Relaxed structures from a DFT study of an O vacancy in a stack of amorphous HfO2 between TiN(001) electrodes with 5.2 more O per nm²

They can include metastable forms and reference structures, such as a clean host or a free molecule. Learned potentials proposed many of the starting structures, and made any amorphous part.

A periodic cell (Hf53N65O117Ti65), relaxed in HSE06:
300
Lattice="10.79 0 0 0 10.79 0 0.7237 -0.3621 28.615" pbc="T T T"
Ti 1.725 1.549 0.037
Ti 3.426 3.962 0.045
Ti 0.934 5.58 0.033
Ti 5.172 6.52 0.024
Ti 10.087 3.133 0.102
N 9.663 5.224 0.122
N 2.981 6.086 0.146
Ti 2.452 8.15 0.1
N 2.088 10.212 0.072
Ti 4.339 10.66 0.073
N 6.328 0.281 0.232
N 3.874 1.924 0.174
N 1.352 3.551 0.225
N 5.532 4.423 0.223
N 7.195 6.889 0.155
N 0.517 7.708 0.214
N 4.744 8.592 0.199
N 8.844 9.374 0.159
N 10.44 1.098 0.267
N 7.961 2.742 0.251
N 8.403 0.668 2.225
N 1.763 1.492 2.205
N 5.924 2.329 2.2
N 10.065 3.163 2.219
N 3.432 3.994 2.19
Ti 5.508 4.357 2.246
N 7.594 4.828 2.208
N 0.939 5.644 2.207
N 5.097 6.502 2.206
N 9.231 7.306 2.2
Ti 0.468 7.765 2.249
N 2.584 8.164 2.178
Ti 4.697 8.605 2.241
N 6.767 8.98 2.212
N 0.084 9.81 2.249
Ti 2.077 10.208 2.233
N 4.253 10.638 2.189
Ti 6.397 0.324 2.268
Ti 10.403 1.03 2.271
Ti 3.931 1.908 2.253
Ti 7.921 2.754 2.26
Ti 1.395 3.552 2.296
Ti 9.67 5.272 2.278
Ti 2.981 6.091 2.254
Ti 7.208 6.874 2.27
Ti 8.874 9.372 2.252
Ti 1.74 1.533 4.33
N 3.84 1.92 4.336
Ti 10.085 3.123 4.334
N 1.351 3.583 4.35
Ti 3.413 4 4.315
N 5.513 4.409 4.335
Ti 7.602 4.839 4.343
N 9.645 5.239 4.339
Ti 0.91 5.609 4.321
N 3.016 6.062 4.314
Ti 5.126 6.518 4.341
N 7.171 6.905 4.316
N 0.515 7.733 4.345
Ti 2.645 8.139 4.325
N 4.671 8.566 4.318
Ti 6.708 8.965 4.347
N 8.815 9.402 4.346
N 2.182 10.225 4.315
Ti 4.243 10.616 4.305
N 6.33 0.257 4.354
Ti 8.422 0.664 4.375
N 10.476 1.086 4.353
Ti 5.926 2.322 4.366
N 7.997 2.74 4.35
Ti 9.197 7.34 4.375
Ti 10.897 9.857 4.394
Ti 10.446 1.09 6.43
Ti 3.885 1.886 6.435
Ti 7.96 2.738 6.441
Ti 1.389 3.567 6.397
Ti 5.495 4.312 6.404
Ti 9.688 5.242 6.416
Ti 2.966 6.064 6.378
N 5.093 6.478 6.424
Ti 7.198 6.889 6.376
Ti 0.52 7.755 6.439
Ti 4.657 8.642 6.384
Ti 8.816 9.409 6.444
Ti 2.175 10.239 6.414
N 4.258 10.637 6.446
Ti 6.335 0.304 6.46
N 8.403 0.677 6.506
N 1.766 1.511 6.486
N 5.92 2.317 6.509
N 10.074 3.166 6.458
N 3.432 3.98 6.465
N 7.584 4.821 6.469
N 0.937 5.651 6.459
N 9.237 7.333 6.502
N 2.603 8.158 6.459
N 6.738 8.98 6.49
N 10.894 9.826 6.516
N 2.986 6.042 8.401
N 7.177 6.898 8.45
N 10.496 1.101 8.521
N 3.84 1.919 8.471
N 7.973 2.753 8.477
N 1.372 3.59 8.508
N 5.556 4.364 8.503
N 9.633 5.26 8.455
Ti 5.138 6.459 8.455
N 0.55 7.775 8.528
N 4.645 8.566 8.508
N 8.788 9.405 8.548
N 2.196 10.234 8.478
N 6.318 0.266 8.554
Ti 7.633 4.844 8.622
Ti 0.954 5.609 8.649
Ti 9.156 7.389 8.613
Ti 2.675 8.126 8.556
Ti 10.957 9.883 8.633
Ti 1.75 1.55 8.738
Ti 3.399 3.984 8.74
Ti 8.417 0.67 8.825
Ti 5.946 2.313 8.769
Ti 10.079 3.143 8.796
Ti 6.65 8.922 8.759
Ti 4.216 -0.079 8.937
O 5.016 6.177 10.297
O 0.689 5.787 10.417
O 9.979 3.402 10.514
O 3.663 3.838 10.53
O 7.629 4.899 10.527
O 2.684 7.986 10.456
O 11.016 9.779 10.539
O 4.158 0.218 10.647
O 8.532 0.919 10.562
O 5.745 2.44 10.588
O 9.353 7.395 10.558
O 6.41 8.547 10.622
O 1.848 1.485 10.661
Hf 5.724 4.453 11.171
Hf 0.708 7.824 11.192
Hf 9.656 5.207 11.438
Hf 4.429 7.673 11.504
Hf 3.695 2.028 11.737
Hf 8.012 8.44 11.934
Hf 0.997 0.201 12.035
Hf 8.415 1.431 12.485
O 7.47 10.399 12.464
O 10.96 6.502 12.606
O 1.618 9.113 12.618
O 5.443 6.069 12.673
O 7.34 3.108 12.798
O 4.775 3.583 12.844
O 8.277 6.476 12.757
O 3.025 6.806 12.808
O 10.396 1.34 12.917
O 2.373 3.577 12.917
O 9.723 8.774 12.918
O 4.498 9.037 12.96
O 2.537 0.924 13.104
O 10.035 4.176 13.085
O 4.964 1.152 13.601
O 6.887 8.27 13.685
Hf 3.483 5.123 13.805
Hf 0.731 3.325 14.03
Hf 6.112 10.142 14.016
Hf 9.844 7.171 14.098
Hf 2.845 8.519 14.184
Hf 6.051 2.789 14.347
Hf 6.705 6.345 14.294
O 7.43 1.095 14.49
O 0.92 7.661 14.942
O 5.383 4.845 14.959
O 1.689 4.9 14.962
Hf 3.292 0.878 15.124
O 8.473 5.749 15.16
O 4.409 9.851 15.246
O 1.876 10.034 15.194
O 3.448 6.771 15.396
O 1.702 2.056 15.478
O 9.309 8.321 15.737
O 10.037 0.478 15.785
O 10.243 3.238 15.759
O 4.682 2.331 15.919
O 6.866 9.908 16.008
O 7.321 2.955 16.228
O 6.338 7.197 16.156
Hf 11.016 9.405 16.244
Hf 8.178 0.779 16.472
Hf 8.867 4.376 16.535
Hf 1.468 6.368 16.541
Hf 11.191 1.844 17.03
Hf 4.649 6.458 17.141
O 3.443 0.384 17.184
O 10.532 5.508 17.24
Hf 7.837 8.292 17.225
Hf 5.048 9.901 17.295
O 0.846 7.996 17.49
O 4.049 8.263 17.567
Hf 5.654 2.817 17.669
O 8.953 9.953 17.742
O 0.732 -0.042 17.815
O 6.453 0.874 17.821
O 5.747 4.803 17.941
O 2.835 5.787 17.891
O 9.327 1.855 17.957
O 8.197 6.69 18.328
O 8.4 4.351 18.456
O 1.631 2.183 18.603
O 6.443 8.952 18.553
Hf 2.592 0.417 19.04
O 4.501 2.097 19.171
Hf 9.961 5.898 19.206
O 4.922 6.585 19.403
O 4.517 10.28 19.428
Hf 10.078 10.442 19.436
O 6.816 2.811 19.618
O 10.662 3.978 19.562
Hf 6.862 5.522 19.676
Hf 6.281 0.694 19.939
Hf 8.887 2.837 19.873
O 9.681 8.384 19.867
O 0.95 6.568 20.015
O 1.297 9.907 20.004
O 2.893 4.11 20.14
Hf 2.938 6.116 20.058
O 8.316 0.664 20.222
Hf 5.219 8.425 20.385
O 10.569 1.491 20.453
O 7.132 7.347 20.622
Hf 1.254 2.95 20.687
O 8.646 5.108 20.702
O 3.051 8.04 20.824
O 2.685 1.35 20.856
Hf 4.427 3.046 20.998
Hf 0.798 8.322 21.137
O 5.636 4.67 21.338
O 6.455 9.821 21.265
O 10.138 9.898 21.585
O 5.533 1.466 21.691
Hf 8.497 8.485 21.663
O 8.927 2.859 21.969
O 0.584 4.315 22.098
O 9.896 7.146 22.11
O 2.993 5.917 22.162
O 5.215 7.428 22.209
Hf 9.616 0.972 22.405
O 3.945 9.997 22.446
O 3.005 3.013 22.533
Hf 9.44 4.995 22.721
Hf 2.77 0.825 22.891
O 0.739 1.414 22.957
O 8.151 10.32 22.979
O 1.408 8.375 23.077
Hf 5.88 -0.081 23.16
Hf 5.859 5.599 23.226
O 7.721 5.998 23.211
Hf 3.474 7.867 23.155
Hf 2.016 4.745 23.508
O 4.306 1.221 24.171
O 10.875 5.76 24.231
O 6.435 3.808 24.326
O 6.894 1.176 24.414
O 3.95 4.512 24.434
O 9.309 3.879 24.454
O 6.527 9.28 24.502
O 1.918 0.036 24.606
O 9.499 1.168 24.557
O 2.408 6.601 24.649
O 4.963 6.813 24.611
O 9.634 8.824 24.618
O 3.958 9.067 24.759
O 1.234 3.366 24.87
Hf 11.207 7.727 24.855
Hf 4.904 2.854 25.174
Hf 8.305 10.182 25.181
Hf 0.643 1.496 25.278
Hf 7.962 2.63 25.335
Hf 10.504 4.636 26.017
Hf 5.558 8.298 26.002
Hf 3.666 5.784 26.134
Hf 2.927 9.942 26.193
O 1.205 8.863 26.411
O 6.255 2.522 26.63
O 10.18 6.688 26.619
O 10.216 -0.21 26.805
O 8.1 0.976 26.761
O 2.238 1.057 26.808
O 10.643 2.691 26.837
O 4.042 3.799 26.808
O 8.501 4.242 26.778
O 1.685 5.246 26.803
O 5.667 6.279 26.847
O 7.486 8.823 26.761
O 4.916 10.158 26.837
O 3.569 7.801 26.87
Ti 11.302 9.606 28.107
Ti 9.099 0.411 28.284
Ti 6.7 1.923 28.323
Ti 9.978 6.889 28.43
Ti 8.289 4.447 28.567
Ti 7.518 8.631 28.594

A periodic cell (Hf53N65O118Ti65), relaxed in HSE06:
301
Lattice="10.79 0 0 0 10.79 0 0.7237 -0.3621 28.615" pbc="T T T"
Ti 3.386 3.949 0.014
Ti 5.143 6.459 0.019
N 2.058 10.188 0.046
Ti 4.345 10.662 0.036
Ti 10.054 3.1 0.055
N 9.654 5.195 0.103
N 2.959 6.061 0.135
N 7.178 6.874 0.136
Ti 2.415 8.146 0.061
N 8.822 9.356 0.131
N 6.31 0.263 0.203
N 10.403 1.077 0.222
N 3.832 1.902 0.155
N 7.942 2.709 0.205
N 1.319 3.525 0.201
N 5.503 4.42 0.217
N 0.495 7.685 0.178
N 4.749 8.583 0.183
Ti 6.385 0.296 2.237
N 8.391 0.647 2.218
Ti 10.382 1.032 2.238
N 1.743 1.47 2.186
Ti 3.9 1.875 2.248
N 5.899 2.316 2.17
Ti 7.915 2.712 2.239
N 10.046 3.14 2.188
N 3.408 3.976 2.178
N 7.575 4.804 2.19
N 0.918 5.625 2.181
Ti 2.942 6.087 2.241
N 5.077 6.481 2.195
N 9.217 7.287 2.185
Ti 0.453 7.716 2.237
N 2.567 8.148 2.151
Ti 4.686 8.595 2.213
N 6.756 8.957 2.192
Ti 8.854 9.371 2.228
N 0.071 9.79 2.238
Ti 2.064 10.171 2.214
N 4.237 10.617 2.164
Ti 1.366 3.557 2.275
Ti 5.48 4.35 2.255
Ti 9.667 5.236 2.259
Ti 7.207 6.866 2.259
N 6.316 0.24 4.335
N 10.46 1.066 4.337
Ti 1.721 1.494 4.305
N 3.825 1.906 4.325
Ti 5.913 2.326 4.33
N 7.984 2.726 4.332
Ti 10.063 3.094 4.309
N 1.334 3.56 4.34
Ti 3.406 3.966 4.296
N 5.497 4.389 4.325
Ti 7.578 4.842 4.321
N 9.635 5.221 4.323
Ti 0.902 5.602 4.303
N 3.002 6.045 4.306
Ti 5.117 6.477 4.322
N 7.157 6.887 4.305
N 0.504 7.718 4.33
Ti 2.622 8.137 4.305
N 4.657 8.549 4.304
Ti 6.705 8.927 4.325
N 8.805 9.38 4.327
N 2.17 10.209 4.302
Ti 4.217 10.623 4.281
Ti 8.42 0.631 4.355
Ti 9.182 7.333 4.35
Ti 10.892 9.846 4.365
Ti 10.455 1.108 6.426
Ti 3.862 1.869 6.426
Ti 7.955 2.71 6.428
N 10.066 3.148 6.441
Ti 1.384 3.574 6.402
N 3.422 3.966 6.447
Ti 5.471 4.302 6.388
N 7.574 4.803 6.447
Ti 9.693 5.203 6.407
Ti 2.949 6.051 6.378
N 5.082 6.461 6.419
Ti 7.187 6.875 6.362
Ti 0.52 7.708 6.422
Ti 4.647 8.623 6.378
Ti 8.797 9.405 6.425
Ti 2.18 10.214 6.407
N 4.247 10.621 6.424
Ti 6.311 0.28 6.453
N 8.395 0.663 6.483
N 1.758 1.495 6.454
N 5.906 2.303 6.481
N 0.929 5.633 6.457
N 9.229 7.313 6.475
N 2.593 8.141 6.451
N 6.728 8.963 6.465
N 10.888 9.806 6.488
N 9.633 5.238 8.427
N 2.984 6.027 8.408
N 7.168 6.88 8.426
N 6.309 0.244 8.53
N 10.503 1.091 8.492
N 3.824 1.915 8.465
N 7.972 2.74 8.463
N 1.371 3.577 8.515
N 5.541 4.351 8.47
Ti 5.12 6.416 8.482
N 0.535 7.755 8.499
N 4.638 8.543 8.482
N 8.781 9.383 8.511
N 2.196 10.228 8.464
Ti 7.624 4.839 8.643
Ti 9.166 7.366 8.625
Ti 2.666 8.115 8.594
Ti 10.957 9.859 8.634
Ti 0.942 5.606 8.695
Ti 8.407 0.641 8.795
Ti 1.753 1.536 8.805
Ti 5.934 2.322 8.784
Ti 10.056 3.143 8.829
Ti 3.414 3.962 8.82
Ti 6.642 8.898 8.752
Ti 4.21 -0.074 8.971
O 5.045 6.144 10.31
O 0.669 5.792 10.446
O 8.571 0.825 10.507
O 9.965 3.42 10.516
O 7.639 4.908 10.524
O 9.326 7.371 10.521
O 2.663 7.967 10.452
O 0.269 9.792 10.487
O 5.726 2.443 10.552
O 3.693 3.835 10.592
O 6.414 8.533 10.559
O 4.151 0.229 10.653
O 1.849 1.485 10.661
Hf 0.649 7.841 11.249
Hf 5.781 4.428 11.276
Hf 9.647 5.213 11.586
Hf 4.399 7.601 11.569
Hf 3.751 2.039 11.942
Hf 7.959 8.415 11.919
Hf 1.006 0.198 12.048
O 7.373 10.364 12.391
Hf 8.421 1.318 12.456
O 7.302 2.918 12.554
O 1.623 9.116 12.604
O 5.517 6.105 12.69
O 10.909 6.544 12.668
O 9.755 8.881 12.673
O 8.331 6.468 12.805
O 3.014 6.811 12.821
O 10.404 1.291 12.917
O 2.437 3.475 13.034
O 4.869 3.649 12.977
O 4.557 8.998 12.964
O 2.548 0.88 13.134
O 10.062 4.111 13.132
O 4.98 1.153 13.563
O 7.028 8.286 13.739
Hf 3.432 5.162 13.897
Hf 6.116 10.123 14.025
Hf 9.803 7.453 14.139
Hf 0.75 3.338 14.162
Hf 2.845 8.594 14.217
Hf 6.303 2.801 14.403
Hf 6.706 6.294 14.399
O 7.513 1.077 14.457
O 7.452 4.458 14.712
O 0.855 7.779 14.932
O 1.673 4.956 14.972
Hf 3.34 0.942 15.182
O 4.985 5.2 15.202
O 4.402 9.869 15.24
O 1.899 10.137 15.176
O 3.278 6.986 15.438
O 8.601 6.454 15.53
O 1.72 2.097 15.584
O 9.34 8.837 15.58
O 10.111 0.67 15.877
O 4.792 2.375 15.866
O 10.249 3.401 15.873
O 6.852 9.931 16.016
O 6.262 7.299 16.164
Hf 11.092 9.584 16.27
O 7.395 2.724 16.435
Hf 8.744 4.55 16.394
Hf 8.21 0.741 16.546
Hf 1.459 6.501 16.563
Hf 4.638 6.384 17.046
Hf 7.906 8.225 17.079
O 3.521 0.412 17.207
Hf 11.158 1.986 17.164
O 10.505 5.694 17.249
Hf 5.09 9.833 17.316
O 1.034 8.173 17.45
Hf 5.692 2.749 17.683
O 4.093 8.217 17.652
O 8.937 9.924 17.783
O 0.756 0.046 17.898
O 6.469 0.804 17.924
O 5.794 4.752 17.852
O 2.841 5.778 17.866
O 9.342 1.737 18.102
O 8.45 4.355 18.356
O 8.12 6.695 18.35
O 6.519 8.883 18.517
O 1.744 2.205 18.637
Hf 2.62 0.383 19.063
O 4.565 2.052 19.249
Hf 9.966 6.002 19.179
O 5.032 6.494 19.401
O 4.56 10.233 19.439
O 10.687 3.94 19.486
O 10.036 8.2 19.547
Hf 10.043 10.353 19.451
Hf 6.904 5.443 19.585
O 6.823 2.92 19.655
Hf 8.905 2.854 19.844
Hf 6.276 0.687 20.005
Hf 3.024 6.1 20.006
O 1.058 6.455 19.978
O 2.962 4.104 20.142
O 1.303 9.935 20.1
O 8.306 0.717 20.337
Hf 5.345 8.384 20.281
O 10.601 1.451 20.484
Hf 1.281 2.947 20.598
O 8.651 5.034 20.67
O 7.249 7.361 20.694
O 3.143 8.009 20.796
O 2.696 1.34 20.862
Hf 4.466 3.061 21.03
Hf 0.78 8.234 21.008
O 6.384 9.837 21.327
O 5.673 4.674 21.413
O 9.915 9.687 21.517
O 5.531 1.484 21.766
O 9.966 7.002 21.947
O 8.952 2.859 21.984
O 0.587 4.29 22.069
Hf 8.382 8.199 22.121
O 3.026 5.911 22.159
O 5.282 7.452 22.219
Hf 9.556 0.921 22.315
O 2.98 3.003 22.529
O 3.884 10.01 22.478
Hf 9.499 4.922 22.63
Hf 2.71 0.821 22.869
O 0.678 1.333 22.987
O 1.388 8.328 23.018
Hf 3.478 7.86 23.061
O 8.076 10.385 23.065
Hf 5.795 -0.071 23.185
Hf 5.952 5.671 23.201
O 7.82 6.287 23.169
Hf 2.051 4.711 23.466
O 4.194 1.215 24.217
O 10.894 5.741 24.198
O 6.7 1.349 24.412
O 6.492 3.933 24.362
O 9.288 3.899 24.425
O 3.934 4.451 24.442
O 9.538 8.64 24.401
O 9.442 1.161 24.521
O 6.538 9.263 24.509
O 1.862 -0.036 24.595
O 2.419 6.586 24.629
O 4.979 6.771 24.611
O 3.981 9.034 24.731
O 1.192 3.346 24.843
Hf 11.262 7.689 24.752
Hf 4.99 2.815 25.13
Hf 8.354 10.099 25.13
Hf 11.395 1.462 25.209
Hf 7.981 2.617 25.315
Hf 10.505 4.615 25.96
Hf 5.549 8.266 25.992
Hf 3.68 5.738 26.089
Hf 2.917 9.914 26.135
O 1.203 8.805 26.363
O 8.13 0.858 26.644
O 10.174 6.66 26.598
O 10.222 -0.301 26.731
O 6.305 2.5 26.686
O 7.497 8.755 26.749
O 2.218 1.025 26.788
O 10.595 2.654 26.799
O 4.082 3.751 26.794
O 8.499 4.239 26.761
O 1.69 5.212 26.778
O 4.906 10.135 26.819
O 5.657 6.25 26.852
O 3.567 7.774 26.854
Ti 11.279 9.572 28.043
Ti 9.021 0.409 28.172
Ti 6.586 2.027 28.421
Ti 9.982 6.859 28.385
Ti 8.286 4.442 28.535
Ti 2.442 1.148 28.607
Ti 1.643 5.207 28.607
Ti 7.517 8.57 28.57
